Relaxed structures from a DFT study of these cases:
- tricarbonyl(1,3-cyclohexadiene)ruthenium adsorbed on a full inhibitor layer of trimethoxy(propyl)silane (bound by Si(nPr)(OMe)3 → SiC6H15O3* + ½ H2; 1.9 per nm²) on bare Ru(0001)
- the reaction Ru(chd)(CO)3 → Ru(chd)(CO)2* + CO* (Ru(chd)(CO)3 = tricarbonyl(1,3-cyclohexadiene)ruthenium) at a full inhibitor layer of trimethoxy(propyl)silane (bound by Si(nPr)(OMe)3 → SiC6H15O3* + ½ H2; 1.9 per nm²) on bare Ru(0001)
- the reaction Ru(chd)(CO)3 → Ru(chd)(CO)3* (between the inhibitors; Ru(chd)(CO)3 = tricarbonyl(1,3-cyclohexadiene)ruthenium) at a full inhibitor layer of trimethoxy(propyl)silane (bound by Si(nPr)(OMe)3 → SiC6H15O3* + ½ H2; 1.9 per nm²) on bare Ru(0001)
- the reaction Ru(chd)(CO)3 → C9H7O3Ru* + H* (by C-H scission; Ru(chd)(CO)3 = tricarbonyl(1,3-cyclohexadiene)ruthenium) at a full inhibitor layer of trimethoxy(propyl)silane (bound by Si(nPr)(OMe)3 → SiC6H15O3* + ½ H2; 1.9 per nm²) on bare Ru(0001)
- the reaction [C6H15O3Si]* + Ru(chd)(CO)3 → [C6H15O3Si]Ru(chd)(CO)2* + CO (Ru(chd)(CO)3 = tricarbonyl(1,3-cyclohexadiene)ruthenium) at a full inhibitor layer of trimethoxy(propyl)silane (bound by Si(nPr)(OMe)3 → SiC6H15O3* + ½ H2; 1.9 per nm²) on bare Ru(0001)
- tricarbonyl(1,3-cyclohexadiene)ruthenium adsorbed on a full inhibitor layer of trimethoxy(propyl)silane (bound by Si(nPr)(OMe)3 → SiC6H15O3* + ½ H2; 1.9 per nm²), less one molecule per cell, on bare Ru(0001)
- the reaction Ru(chd)(CO)3 → Ru(chd)(CO)2* + CO* (Ru(chd)(CO)3 = tricarbonyl(1,3-cyclohexadiene)ruthenium) at a full inhibitor layer of trimethoxy(propyl)silane (bound by Si(nPr)(OMe)3 → SiC6H15O3* + ½ H2; 1.9 per nm²), less one molecule per cell, on bare Ru(0001)

They can include metastable forms and reference structures, such as a clean host or a free molecule. Learned potentials proposed many of the starting structures, and made any amorphous part.

A slab (C27H53O12Ru101Si3), relaxed in r2SCAN+rVV10 with the first 50 atoms held:
196
Lattice="13.485 0 0 -6.7425 11.6784 0 0 0 30" pbc="T T F"
Ru 0 1.557 6
Ru 2.697 1.557 6
Ru 5.394 1.557 6
Ru 8.091 1.557 6
Ru 10.788 1.557 6
Ru -1.349 3.893 6
Ru 1.348 3.893 6
Ru 4.045 3.893 6
Ru 6.742 3.893 6
Ru 9.439 3.893 6
Ru -2.697 6.229 6
Ru 0 6.229 6
Ru 2.697 6.229 6
Ru 5.394 6.229 6
Ru 8.091 6.229 6
Ru -4.046 8.564 6
Ru -1.349 8.564 6
Ru 1.348 8.564 6
Ru 4.045 8.564 6
Ru 6.742 8.564 6
Ru -5.394 10.9 6
Ru -2.697 10.9 6
Ru 0 10.9 6
Ru 2.697 10.9 6
Ru 5.394 10.9 6
Ru 1.348 0.779 8.126
Ru 4.045 0.779 8.126
Ru 6.742 0.779 8.126
Ru 9.439 0.779 8.126
Ru 12.136 0.779 8.126
Ru 0 3.114 8.126
Ru 2.697 3.114 8.126
Ru 5.394 3.114 8.126
Ru 8.091 3.114 8.126
Ru 10.788 3.114 8.126
Ru -1.349 5.45 8.126
Ru 1.348 5.45 8.126
Ru 4.045 5.45 8.126
Ru 6.742 5.45 8.126
Ru 9.439 5.45 8.126
Ru -2.697 7.786 8.126
Ru 0 7.786 8.126
Ru 2.697 7.786 8.126
Ru 5.394 7.786 8.126
Ru 8.091 7.786 8.126
Ru -4.046 10.121 8.126
Ru -1.349 10.121 8.126
Ru 1.348 10.121 8.126
Ru 4.045 10.121 8.126
Ru 6.742 10.121 8.126
Ru 5.396 1.545 10.22
Ru 8.096 1.545 10.222
Ru -0.001 1.558 10.235
Ru 2.675 1.574 10.208
Ru 10.778 1.551 10.237
Ru -1.339 3.9 10.243
Ru 4.043 3.888 10.243
Ru 9.445 3.893 10.24
Ru -2.693 6.233 10.228
Ru 0.009 6.22 10.232
Ru 4.039 8.568 10.246
Ru -2.699 10.894 10.222
Ru 1.371 3.887 10.301
Ru 6.738 3.891 10.254
Ru 2.688 6.207 10.29
Ru 5.382 6.235 10.268
Ru 8.089 6.251 10.255
Ru -4.062 8.576 10.254
Ru -1.336 8.56 10.25
Ru 1.346 8.565 10.27
Ru 6.742 8.567 10.267
Ru -5.391 10.906 10.255
Ru 0.011 10.915 10.283
Ru 2.699 10.909 10.252
Ru 5.385 10.895 10.258
Ru 1.33 0.779 12.267
Ru 4.006 0.805 12.319
Ru 12.12 0.756 12.266
Ru -0.046 3.1 12.31
Ru 8.08 3.129 12.262
Ru 10.773 3.131 12.25
Ru -1.409 5.497 12.313
Ru 4.037 5.485 12.341
Ru 6.771 5.461 12.27
Ru 9.448 5.455 12.256
Ru -2.711 7.8 12.273
Ru 0.028 7.762 12.288
Ru 2.693 7.781 12.281
Ru 5.356 7.81 12.32
Ru -4.038 10.139 12.272
Ru -1.381 10.102 12.335
Ru 4.035 10.146 12.278
Ru 6.765 10.157 12.33
Ru 6.721 0.828 12.434
Ru 9.409 0.806 12.383
Ru 5.452 3.151 12.372
Ru 1.32 5.469 12.372
Ru 8.093 7.778 12.375
Ru 1.415 10.096 12.373
Ru 2.663 3.04 12.61
H -0.023 9.271 13.242
C 5.196 0.217 13.811
C 4.805 3.96 14.012
H -2.563 7.821 14.332
O -0.783 3.102 14.446
H 6.957 5.628 14.449
C -1.925 5.711 14.419
H 7.654 1.113 14.481
C 8.772 1.185 14.454
H 11.736 1.279 14.467
C 2.341 2.616 14.468
H 10.093 2.911 14.544
O 4.68 5.094 14.501
O -1.532 10.823 14.463
H 8.393 3.308 14.591
H -2.907 5.261 14.634
C 8.055 7.506 14.565
O 5.3 8.036 14.559
O 6.935 10.183 14.584
H 1.379 0.183 14.705
Ru 4.39 2.138 14.7
H 3.331 7.534 14.698
O 1.757 10.097 14.748
O 0.818 5.3 14.809
H 8.676 5.446 14.754
H -0.891 7.564 14.76
C -1.886 7.145 14.926
H -4.461 7.853 14.931
H 1.084 8.181 14.942
C 9.136 2.583 14.98
C 7.808 6.061 15.014
H -4.484 10.344 14.953
C 12.37 1.893 15.127
Si -0.661 4.624 15.124
Si 6.738 8.61 15.123
C -5.428 10.871 15.158
H -0.211 1.353 15.386
O 1.607 2.526 15.405
H 2.776 5.43 15.377
C 4.132 7.862 15.368
C 1.11 9.096 15.537
Si 2.414 11.423 15.507
C 1.794 5.497 15.835
H 3.869 8.808 15.833
H 0.09 9.41 15.772
O 3.981 11.069 15.847
H 11.793 2.123 16.022
H 4.315 7.086 16.113
H 6.381 0.646 16.155
H 6.393 3.167 16.221
H -5.572 10.979 16.236
H 1.655 6.482 16.29
C 5.48 1.193 16.383
C -2.284 7.352 16.388
C 5.503 2.603 16.47
C 9.237 2.787 16.495
C 7.475 5.837 16.492
H 1.666 8.906 16.458
H 1.71 4.732 16.606
H -3.244 6.878 16.604
H -2.364 8.419 16.619
C 4.251 3.203 16.725
H 9.549 3.811 16.719
H 4.19 4.282 16.652
O -0.876 4.459 16.737
H 7.432 4.775 16.724
O 6.463 8.755 16.74
H 6.51 6.274 16.754
H -2.362 11.052 16.842
H 9.979 2.116 16.932
H 5.678 11.537 16.885
O 1.63 11.611 16.939
C 4.367 0.452 16.959
H 8.295 2.578 17.002
H 8.235 6.282 17.139
H -1.543 6.902 17.053
C 4.646 11.247 17.085
H 0.198 2.775 17.345
H -5.042 8.761 17.412
H 2.297 2.883 17.54
C 3.375 1.062 17.634
H 4.667 10.307 17.642
H 10.913 0.34 17.699
C 3.319 2.548 17.711
C -0.384 3.605 17.75
C 7.415 8.873 17.775
H 2.588 0.482 18.106
H 2.397 10.127 18.199
C 1.624 10.902 18.157
H -1.233 3.204 18.312
H 7.32 9.854 18.253
H 0.65 10.427 18.303
H 0.246 4.176 18.438
H 7.232 8.103 18.528
H 3.574 2.885 18.731
H 1.796 11.602 18.979

A slab (C21H38O9Ru101Si2), relaxed in r2SCAN+rVV10 with the first 50 atoms held:
171
Lattice="13.485 0 0 -6.7425 11.6784 0 0 0 27.5" pbc="T T F"
Ru 0 1.557 6
Ru 2.697 1.557 6
Ru 5.394 1.557 6
Ru 8.091 1.557 6
Ru 10.788 1.557 6
Ru -1.349 3.893 6
Ru 1.348 3.893 6
Ru 4.045 3.893 6
Ru 6.742 3.893 6
Ru 9.439 3.893 6
Ru -2.697 6.229 6
Ru 0 6.229 6
Ru 2.697 6.229 6
Ru 5.394 6.229 6
Ru 8.091 6.229 6
Ru -4.046 8.564 6
Ru -1.349 8.564 6
Ru 1.348 8.564 6
Ru 4.045 8.564 6
Ru 6.742 8.564 6
Ru -5.394 10.9 6
Ru -2.697 10.9 6
Ru 0 10.9 6
Ru 2.697 10.9 6
Ru 5.394 10.9 6
Ru 1.348 0.779 8.126
Ru 4.045 0.779 8.126
Ru 6.742 0.779 8.126
Ru 9.439 0.779 8.126
Ru 12.136 0.779 8.126
Ru 0 3.114 8.126
Ru 2.697 3.114 8.126
Ru 5.394 3.114 8.126
Ru 8.091 3.114 8.126
Ru 10.788 3.114 8.126
Ru -1.349 5.45 8.126
Ru 1.348 5.45 8.126
Ru 4.045 5.45 8.126
Ru 6.742 5.45 8.126
Ru 9.439 5.45 8.126
Ru -2.697 7.786 8.126
Ru 0 7.786 8.126
Ru 2.697 7.786 8.126
Ru 5.394 7.786 8.126
Ru 8.091 7.786 8.126
Ru -4.046 10.121 8.126
Ru -1.349 10.121 8.126
Ru 1.348 10.121 8.126
Ru 4.045 10.121 8.126
Ru 6.742 10.121 8.126
Ru 5.396 1.559 10.247
Ru -1.343 3.891 10.246
Ru -0.002 6.222 10.249
Ru 5.388 6.221 10.226
Ru 8.082 6.235 10.243
Ru -1.345 8.571 10.238
Ru 4.036 8.574 10.235
Ru 6.734 8.564 10.245
Ru -2.682 10.907 10.23
Ru 5.401 10.903 10.247
Ru -0.003 1.547 10.265
Ru 2.691 1.554 10.252
Ru 8.085 1.555 10.263
Ru 10.788 1.558 10.254
Ru 1.346 3.895 10.263
Ru 4.039 3.896 10.256
Ru 6.749 3.907 10.25
Ru 9.446 3.892 10.256
Ru -2.693 6.216 10.254
Ru 2.697 6.23 10.256
Ru -4.041 8.57 10.257
Ru 1.349 8.563 10.251
Ru -5.411 10.891 10.255
Ru 0.002 10.907 10.255
Ru 2.686 10.912 10.269
Ru 1.342 0.785 12.291
Ru 4.03 0.809 12.276
Ru 6.704 0.812 12.345
Ru 9.455 0.806 12.336
Ru 12.146 0.784 12.284
Ru 0.005 3.082 12.339
Ru 2.723 3.091 12.279
Ru 5.372 3.147 12.305
Ru 8.105 3.116 12.289
Ru 10.793 3.096 12.272
Ru 4.056 5.447 12.292
Ru 9.45 5.426 12.317
Ru -1.366 5.451 12.337
Ru 1.37 5.465 12.343
Ru -2.653 7.791 12.284
Ru -0.001 7.8 12.264
Ru 2.688 7.76 12.268
Ru -1.352 10.109 12.265
Ru 1.318 10.095 12.327
Ru 4.028 10.138 12.305
Ru -3.984 10.158 12.329
Ru 6.681 5.453 12.382
Ru 5.327 7.767 12.38
Ru 8.118 7.823 12.354
Ru 6.75 10.102 12.503
C 7.923 6.35 13.75
C 5.033 8.924 14.023
C -5.395 9.622 13.977
H -2.649 7.446 14.337
H 5.477 2.843 14.444
O 8.832 5.791 14.422
C 6.47 0.888 14.512
H 8.057 3.212 14.547
C -1.562 5.564 14.494
O 4.091 9.604 14.455
O -4.422 10.182 14.509
O 9.377 0.759 14.565
O -0.05 3.14 14.604
O 1.312 5.494 14.638
Ru 6.771 8.224 14.642
O 1.217 10.15 14.568
H 5.628 0.201 14.695
H -2.443 4.961 14.75
H -0.911 7.621 14.664
H 1.698 8.175 14.831
H 3.228 6.15 14.927
C -1.788 7.008 14.919
H 11.345 0.368 15.043
H 0.264 1.153 15.006
H 1.738 2.14 14.998
Si 7.972 0.052 15.096
H 10.85 2.084 15.102
C 6.166 2.261 15.11
Si -0.084 4.733 15.122
C 10.548 1.059 15.335
C 0.686 2.118 15.301
H 2.989 4.428 15.277
C 7.376 3.123 15.415
C 2.545 5.423 15.374
C 1.385 9.025 15.442
H 7.092 4.142 15.677
H 0.431 8.789 15.919
H 5.565 2.15 16.026
H 5.446 6.018 15.968
H 7.977 2.703 16.229
H 2.141 9.244 16.194
C 5.798 7.002 16.27
H 7.004 10.491 16.308
H 10.324 0.953 16.398
H 0.601 2.265 16.378
H 2.356 5.66 16.423
H 7.876 6.302 16.447
C -2.16 7.245 16.381
H 3.875 7.908 16.419
C 6.659 9.468 16.435
C 7.19 7.138 16.505
H -3.061 6.682 16.639
H -2.357 8.306 16.558
C 7.674 8.467 16.588
H -4.752 8.688 16.629
O 1.466 11.667 16.725
O 0.1 4.663 16.76
H 4.628 10.035 16.824
H -1.351 6.929 17.044
C 4.804 7.878 16.991
H -1.927 4.442 17.221
C 5.353 9.299 17.178
H -0.18 10.587 17.429
H 6.468 0.669 17.638
C -0.935 4.191 17.61
C 0.402 11.488 17.648
H -0.874 3.104 17.731
H 4.557 7.421 17.959
H 5.526 9.512 18.241
H -0.816 4.656 18.589
H 0.832 11.389 18.644

A slab (C21H38O9Ru101Si2), relaxed in r2SCAN+rVV10 with the first 50 atoms held:
171
Lattice="13.485 0 0 -6.7425 11.6784 0 0 0 27.5" pbc="T T F"
Ru 0 1.557 6
Ru 2.697 1.557 6
Ru 5.394 1.557 6
Ru 8.091 1.557 6
Ru 10.788 1.557 6
Ru -1.349 3.893 6
Ru 1.348 3.893 6
Ru 4.045 3.893 6
Ru 6.742 3.893 6
Ru 9.439 3.893 6
Ru -2.697 6.229 6
Ru 0 6.229 6
Ru 2.697 6.229 6
Ru 5.394 6.229 6
Ru 8.091 6.229 6
Ru -4.046 8.564 6
Ru -1.349 8.564 6
Ru 1.348 8.564 6
Ru 4.045 8.564 6
Ru 6.742 8.564 6
Ru -5.394 10.9 6
Ru -2.697 10.9 6
Ru 0 10.9 6
Ru 2.697 10.9 6
Ru 5.394 10.9 6
Ru 1.348 0.779 8.126
Ru 4.045 0.779 8.126
Ru 6.742 0.779 8.126
Ru 9.439 0.779 8.126
Ru 12.136 0.779 8.126
Ru 0 3.114 8.126
Ru 2.697 3.114 8.126
Ru 5.394 3.114 8.126
Ru 8.091 3.114 8.126
Ru 10.788 3.114 8.126
Ru -1.349 5.45 8.126
Ru 1.348 5.45 8.126
Ru 4.045 5.45 8.126
Ru 6.742 5.45 8.126
Ru 9.439 5.45 8.126
Ru -2.697 7.786 8.126
Ru 0 7.786 8.126
Ru 2.697 7.786 8.126
Ru 5.394 7.786 8.126
Ru 8.091 7.786 8.126
Ru -4.046 10.121 8.126
Ru -1.349 10.121 8.126
Ru 1.348 10.121 8.126
Ru 4.045 10.121 8.126
Ru 6.742 10.121 8.126
Ru 2.692 1.55 10.245
Ru 4.045 3.893 10.243
Ru 5.397 6.228 10.218
Ru 8.08 6.248 10.246
Ru -1.355 8.574 10.245
Ru 6.751 8.566 10.236
Ru -5.384 10.906 10.229
Ru -2.704 10.888 10.234
Ru 5.376 10.918 10.22
Ru -0.001 1.559 10.258
Ru 5.398 1.552 10.259
Ru 8.09 1.562 10.254
Ru 10.785 1.563 10.255
Ru -1.346 3.897 10.257
Ru 1.346 3.899 10.256
Ru 6.743 3.882 10.251
Ru 9.442 3.893 10.255
Ru -2.69 6.227 10.255
Ru 0.001 6.217 10.258
Ru 2.707 6.231 10.264
Ru -4.061 8.574 10.266
Ru 1.353 8.56 10.253
Ru 4.06 8.553 10.261
Ru 0.004 10.906 10.265
Ru 2.679 10.908 10.268
Ru 1.35 0.783 12.285
Ru 4.02 0.801 12.278
Ru 9.447 0.814 12.342
Ru 12.141 0.795 12.271
Ru 0.009 3.087 12.33
Ru 2.739 3.108 12.267
Ru 5.362 3.112 12.299
Ru 8.101 3.119 12.285
Ru 10.777 3.113 12.282
Ru 6.717 5.437 12.304
Ru 9.414 5.438 12.309
Ru 1.401 5.46 12.344
Ru 4.07 5.458 12.279
Ru -2.672 7.809 12.277
Ru 0.005 7.793 12.272
Ru 2.71 7.759 12.28
Ru -1.349 10.103 12.279
Ru 1.338 10.082 12.319
Ru 4.042 10.136 12.296
Ru 6.752 10.164 12.268
Ru 6.715 0.8 12.353
Ru -1.362 5.458 12.361
Ru 8.119 7.698 12.426
Ru 5.405 7.822 12.393
Ru -4.056 10.152 12.622
C 5.414 9.225 13.917
H 9.289 5.909 14.203
H 6.806 5.041 14.285
C 8.397 6.627 14.313
H -2.04 7.67 14.422
O 4.383 9.765 14.404
C -3.543 10.486 14.357
C 6.417 0.618 14.497
C -1.362 5.611 14.533
O 1.342 10.051 14.539
O 9.345 0.761 14.577
H 5.25 2.466 14.563
O 0.1 3.089 14.585
O 1.449 5.433 14.641
H -0.322 7.507 14.618
Ru 7.309 9.248 14.6
H -1.026 11.452 14.595
H 1.008 1.251 14.702
H 1.931 8.104 14.722
H 2.119 2.624 14.903
H -2.297 5.156 14.887
H 5.341 6.779 14.921
H 11.348 0.545 15.035
C 7.273 5.812 14.955
C -1.278 7.073 14.967
H 10.689 2.202 15.148
Si 0.061 4.67 15.133
H 3.205 6.396 15.063
Si 1.253 11.623 15.093
C 1.122 2.242 15.15
H 7.643 3.022 15.198
H 3.299 4.632 15.16
H -3.616 7.999 15.213
C 5.846 1.827 15.25
C 8.844 7.671 15.251
C 10.491 1.145 15.35
C 2.674 5.501 15.387
C 1.764 8.964 15.378
O -3.152 10.704 15.443
C 6.157 6.605 15.63
H 7.761 5.177 15.703
C 7.01 10.649 15.731
C 6.889 2.701 15.926
H 2.686 9.213 15.896
H 5.115 1.478 15.993
H 0.968 8.725 16.087
H 0.992 2.169 16.229
C 6.645 7.91 16.2
C 8.055 8.119 16.323
H 10.292 0.98 16.409
H 6.43 3.593 16.356
H 5.739 5.99 16.44
H 2.448 5.547 16.453
C -1.437 7.363 16.459
O 6.758 11.457 16.526
H -1.502 8.44 16.641
H 7.407 2.171 16.728
O 1.465 11.527 16.719
O 0.264 4.553 16.761
H -2.352 6.905 16.844
H 6.004 8.364 16.949
H -0.597 6.96 17.03
H -0.518 10.929 17.048
H -4.996 8.747 17.092
H -0.878 2.892 17.304
H -1.676 4.468 17.515
C -0.72 3.939 17.584
C 0.407 11.154 17.592
H 0.705 10.272 18.163
H 6.948 0.294 18.288
H -0.371 3.976 18.615

A slab (C21H38O9Ru101Si2), relaxed in r2SCAN+rVV10 with the first 50 atoms held:
171
Lattice="13.485 0 0 -6.7425 11.6784 0 0 0 27.5" pbc="T T F"
Ru 0 1.557 6
Ru 2.697 1.557 6
Ru 5.394 1.557 6
Ru 8.091 1.557 6
Ru 10.788 1.557 6
Ru -1.349 3.893 6
Ru 1.348 3.893 6
Ru 4.045 3.893 6
Ru 6.742 3.893 6
Ru 9.439 3.893 6
Ru -2.697 6.229 6
Ru 0 6.229 6
Ru 2.697 6.229 6
Ru 5.394 6.229 6
Ru 8.091 6.229 6
Ru -4.046 8.564 6
Ru -1.349 8.564 6
Ru 1.348 8.564 6
Ru 4.045 8.564 6
Ru 6.742 8.564 6
Ru -5.394 10.9 6
Ru -2.697 10.9 6
Ru 0 10.9 6
Ru 2.697 10.9 6
Ru 5.394 10.9 6
Ru 1.348 0.779 8.126
Ru 4.045 0.779 8.126
Ru 6.742 0.779 8.126
Ru 9.439 0.779 8.126
Ru 12.136 0.779 8.126
Ru 0 3.114 8.126
Ru 2.697 3.114 8.126
Ru 5.394 3.114 8.126
Ru 8.091 3.114 8.126
Ru 10.788 3.114 8.126
Ru -1.349 5.45 8.126
Ru 1.348 5.45 8.126
Ru 4.045 5.45 8.126
Ru 6.742 5.45 8.126
Ru 9.439 5.45 8.126
Ru -2.697 7.786 8.126
Ru 0 7.786 8.126
Ru 2.697 7.786 8.126
Ru 5.394 7.786 8.126
Ru 8.091 7.786 8.126
Ru -4.046 10.121 8.126
Ru -1.349 10.121 8.126
Ru 1.348 10.121 8.126
Ru 4.045 10.121 8.126
Ru 6.742 10.121 8.126
Ru 2.686 1.552 10.235
Ru 5.406 1.56 10.216
Ru 4.044 3.893 10.246
Ru 6.742 3.9 10.249
Ru 8.092 6.214 10.232
Ru -4.038 8.59 10.243
Ru 6.735 8.576 10.214
Ru -5.38 10.895 10.238
Ru -2.709 10.884 10.23
Ru 5.393 10.902 10.233
Ru -0.009 1.553 10.258
Ru 8.094 1.553 10.259
Ru 10.785 1.558 10.257
Ru -1.345 3.895 10.255
Ru 1.347 3.899 10.262
Ru 9.453 3.888 10.264
Ru -2.696 6.222 10.262
Ru 0.002 6.218 10.258
Ru 2.698 6.236 10.259
Ru 5.4 6.229 10.258
Ru -1.354 8.574 10.251
Ru 1.352 8.56 10.264
Ru 4.04 8.563 10.258
Ru 0.008 10.911 10.255
Ru 2.693 10.899 10.274
Ru 12.138 0.746 12.277
Ru 1.336 0.764 12.316
Ru 4.007 0.757 12.285
Ru 6.706 0.806 12.343
Ru 9.473 0.783 12.349
Ru 0 3.08 12.329
Ru 2.715 3.115 12.269
Ru 5.358 3.125 12.297
Ru 8.093 3.121 12.286
Ru 10.788 3.108 12.281
Ru 6.702 5.442 12.291
Ru 9.417 5.416 12.327
Ru 1.393 5.451 12.345
Ru 4.072 5.457 12.295
Ru -2.667 7.83 12.288
Ru -0.003 7.794 12.279
Ru 2.741 7.792 12.293
Ru 5.371 7.79 12.315
Ru 8.103 7.78 12.293
Ru -1.353 10.103 12.281
Ru 1.337 10.095 12.34
Ru 4.1 10.11 12.289
Ru 6.758 10.097 12.331
Ru -1.371 5.476 12.351
Ru -4.08 10.139 12.848
C 3.115 0.238 13.967
C 8.34 7 14.116
H 5.394 2.775 14.413
C 6.47 0.867 14.498
H 7.978 3.239 14.527
C -1.409 5.706 14.505
H -0.373 7.622 14.451
H -2.14 7.752 14.465
O 9.412 0.731 14.598
O -0.116 3.13 14.579
O 1.399 5.398 14.631
O 8.834 5.976 14.556
Ru 7.584 8.771 14.592
O 1.24 10.159 14.598
H 5.649 0.164 14.692
H 0.57 1.206 14.73
H -2.368 5.3 14.848
H 1.952 8.248 14.802
C -4.024 9.522 14.773
C -1.296 7.175 14.897
H 3.268 6.149 15.006
Si 7.973 0.074 15.115
O 3.105 0.564 15.114
H 11.362 1.105 15.099
C 6.112 2.231 15.085
H 10.297 2.528 15.108
Si -0.034 4.711 15.117
H 3.134 4.391 15.199
C 0.664 2.142 15.285
H 1.716 2.421 15.314
H 4.914 9.144 15.277
C 10.367 1.466 15.368
C 7.285 3.144 15.389
C 2.628 5.344 15.377
C 1.879 9.157 15.407
H 6.255 11.206 15.429
H 6.967 4.16 15.628
O -3.234 9.58 15.65
H 2.88 9.477 15.705
C 5.849 9.159 15.826
C 6.636 10.329 15.942
H 5.511 2.097 15.995
H 6.001 6.978 16.055
H 7.884 2.762 16.222
C 6.473 7.939 16.231
H 0.28 2.017 16.298
H 1.271 8.964 16.293
H 10.175 1.315 16.431
H 2.412 5.471 16.438
C -1.275 7.496 16.392
H -1.19 8.571 16.551
O 8.166 0.038 16.745
O 0.161 4.578 16.747
C 7.794 8.097 16.728
H -5.118 11.221 16.8
H -0.444 6.99 16.89
H -2.21 7.172 16.855
H 8.383 7.194 16.864
C -5.936 10.569 17.114
H -0.616 11.358 17.095
H -1.238 3.158 17.362
H -1.763 4.849 17.496
C -0.906 4.177 17.593
C 0.34 11.434 17.625
C 8.106 9.245 17.658
H -4.302 9.319 17.803
H 6.998 11.108 17.898
H 0.53 10.491 18.144
H 7.009 0.555 18.365
H -0.551 4.2 18.623
H 7.667 9.016 18.637

A slab (C21H38O9Ru101Si2), relaxed in r2SCAN+rVV10 with the first 50 atoms held:
171
Lattice="13.485 0 0 -6.7425 11.6784 0 0 0 27.5" pbc="T T F"
Ru 0 1.557 6
Ru 2.697 1.557 6
Ru 5.394 1.557 6
Ru 8.091 1.557 6
Ru 10.788 1.557 6
Ru -1.349 3.893 6
Ru 1.348 3.893 6
Ru 4.045 3.893 6
Ru 6.742 3.893 6
Ru 9.439 3.893 6
Ru -2.697 6.229 6
Ru 0 6.229 6
Ru 2.697 6.229 6
Ru 5.394 6.229 6
Ru 8.091 6.229 6
Ru -4.046 8.564 6
Ru -1.349 8.564 6
Ru 1.348 8.564 6
Ru 4.045 8.564 6
Ru 6.742 8.564 6
Ru -5.394 10.9 6
Ru -2.697 10.9 6
Ru 0 10.9 6
Ru 2.697 10.9 6
Ru 5.394 10.9 6
Ru 1.348 0.779 8.126
Ru 4.045 0.779 8.126
Ru 6.742 0.779 8.126
Ru 9.439 0.779 8.126
Ru 12.136 0.779 8.126
Ru 0 3.114 8.126
Ru 2.697 3.114 8.126
Ru 5.394 3.114 8.126
Ru 8.091 3.114 8.126
Ru 10.788 3.114 8.126
Ru -1.349 5.45 8.126
Ru 1.348 5.45 8.126
Ru 4.045 5.45 8.126
Ru 6.742 5.45 8.126
Ru 9.439 5.45 8.126
Ru -2.697 7.786 8.126
Ru 0 7.786 8.126
Ru 2.697 7.786 8.126
Ru 5.394 7.786 8.126
Ru 8.091 7.786 8.126
Ru -4.046 10.121 8.126
Ru -1.349 10.121 8.126
Ru 1.348 10.121 8.126
Ru 4.045 10.121 8.126
Ru 6.742 10.121 8.126
Ru 2.693 1.56 10.25
Ru 5.401 1.554 10.245
Ru 6.743 3.895 10.248
Ru 9.442 3.896 10.25
Ru -2.693 6.224 10.245
Ru -1.35 8.569 10.246
Ru 4.043 8.566 10.248
Ru 6.744 8.563 10.246
Ru -2.698 10.898 10.247
Ru -0.002 1.555 10.254
Ru 8.089 1.554 10.26
Ru 10.788 1.557 10.255
Ru -1.347 3.893 10.253
Ru 1.347 3.895 10.266
Ru 4.044 3.894 10.259
Ru -0.003 6.225 10.256
Ru 2.7 6.231 10.259
Ru 5.395 6.226 10.25
Ru 8.088 6.232 10.258
Ru -4.053 8.565 10.257
Ru 1.348 8.562 10.26
Ru -5.394 10.9 10.252
Ru 0.003 10.907 10.251
Ru 2.694 10.901 10.268
Ru 5.392 10.902 10.255
Ru 1.359 0.758 12.295
Ru 4.008 0.781 12.29
Ru 6.71 0.804 12.348
Ru 9.468 0.793 12.35
Ru 12.143 0.761 12.284
Ru -0.001 3.088 12.343
Ru 2.723 3.093 12.283
Ru 5.37 3.128 12.312
Ru 10.769 3.12 12.278
Ru 8.109 3.153 12.294
Ru 1.382 5.466 12.344
Ru 4.075 5.46 12.297
Ru 6.743 5.46 12.307
Ru 9.412 5.455 12.294
Ru -2.725 7.808 12.303
Ru -0.006 7.8 12.277
Ru 2.731 7.791 12.284
Ru 5.388 7.783 12.304
Ru 8.084 7.773 12.299
Ru -4.03 10.133 12.3
Ru -1.379 10.115 12.28
Ru 1.343 10.093 12.341
Ru 4.077 10.103 12.29
Ru 6.729 10.121 12.316
Ru -1.381 5.468 12.351
H 5.47 2.82 14.422
C 6.466 0.861 14.508
C -1.511 5.64 14.514
H -2.494 7.574 14.479
O 9.399 0.727 14.596
O -0.041 3.157 14.611
H 8.034 3.197 14.64
O 1.341 5.504 14.616
H -0.734 7.672 14.576
O 1.233 10.137 14.592
H 5.633 0.164 14.688
H 0.634 1.236 14.837
H -2.421 5.103 14.82
H -4.656 9.949 14.932
H 6.514 11 14.921
H 3.172 6.349 14.968
C -1.6 7.098 14.957
H 5.168 7.626 14.978
H 2.956 9.051 15.018
Si 7.973 0.049 15.115
H 11.389 0.851 15.09
C 6.134 2.228 15.11
Si -0.054 4.753 15.126
H 7.182 6.572 15.132
H 1.423 8.152 15.061
H 10.489 2.382 15.161
H 1.848 2.471 15.204
H 3.12 4.594 15.21
C 0.791 2.209 15.31
C 1.905 9.095 15.322
C 10.44 1.312 15.385
C 2.571 5.528 15.364
C 7.977 9.436 15.371
C 6.691 10.035 15.384
C 7.325 3.094 15.482
H 7.017 4.106 15.751
H 5.491 2.102 15.994
C 7.007 7.18 16.036
C 5.62 7.827 15.97
C 8.093 8.227 16.121
C 5.707 9.324 16.148
H 7.883 2.664 16.321
H -4.386 7.847 16.26
H 4.762 9.839 16.302
H 10.243 1.144 16.444
H 0.509 2.169 16.362
H 2.35 5.675 16.421
H 1.829 9.283 16.394
C -1.715 7.357 16.46
H 4.946 7.396 16.715
H -1.906 8.415 16.66
O 1.437 11.675 16.744
O 0.178 4.676 16.75
H 7.087 6.504 16.891
H -2.535 6.777 16.892
H -0.796 7.07 16.977
H -1.418 3.374 17.144
H -0.106 10.412 17.379
Ru 7.415 9.907 17.451
H 6.318 0.469 17.558
C -0.785 4.121 17.637
C 0.35 11.379 17.618
C -4.309 10.481 17.942
H -1.426 4.908 18.04
C 6.566 11.499 18.058
O -3.235 10.795 18.202
O 12.743 0.765 18.392
H -0.26 3.633 18.458
H 0.737 11.342 18.635
C 7.005 8.749 18.913
O 6.738 8.009 19.746
